Relaxed structures from a DFT study of a free-standing (0001) film of 7 cation layers cut from wurtzite (P63mc) AlN; bare

They can include metastable forms, forms that only their symmetry keeps from distorting, and reference structures, such as a clean host or a free molecule. Many lattices were held, and may come from another functional. Learned potentials proposed many of the starting structures, and made any amorphous part.

A film (7 Al and 7 N atoms), relaxed in r2SCAN+rVV10:
14
Lattice="3.1017 0 0 1.5508 2.6861 0 0 0 29" pbc="T T F"
N 1.55 0.894 6.977
Al 3.101 1.789 7.282
N 3.101 1.789 9.271
Al 1.55 0.894 9.729
N 1.55 0.894 11.684
Al 3.101 1.789 12.182
N 3.101 1.789 14.131
Al 1.55 0.894 14.63
N 1.55 0.894 16.58
Al 3.101 1.789 17.078
N 3.101 1.789 19.028
Al 1.55 0.894 19.528
N 1.55 0.894 21.495
Al 3.101 1.789 22.023

A film (7 Al and 7 N atoms), relaxed in r2SCAN+rVV10:
14
Lattice="3.1017 0 0 1.5508 2.6861 0 0 0 27.2" pbc="T T F"
N 1.554 0.889 6.995
Al 3.105 1.784 7.09
Al 1.554 0.888 9.208
N 3.105 1.784 9.223
N 1.554 0.889 11.409
Al 3.105 1.784 11.411
Al 1.554 0.889 13.6
N 3.105 1.784 13.6
N 1.554 0.889 15.791
Al 3.105 1.784 15.789
Al 1.554 0.889 17.993
N 3.105 1.784 17.977
Al 3.105 1.784 20.11
N 1.554 0.889 20.205
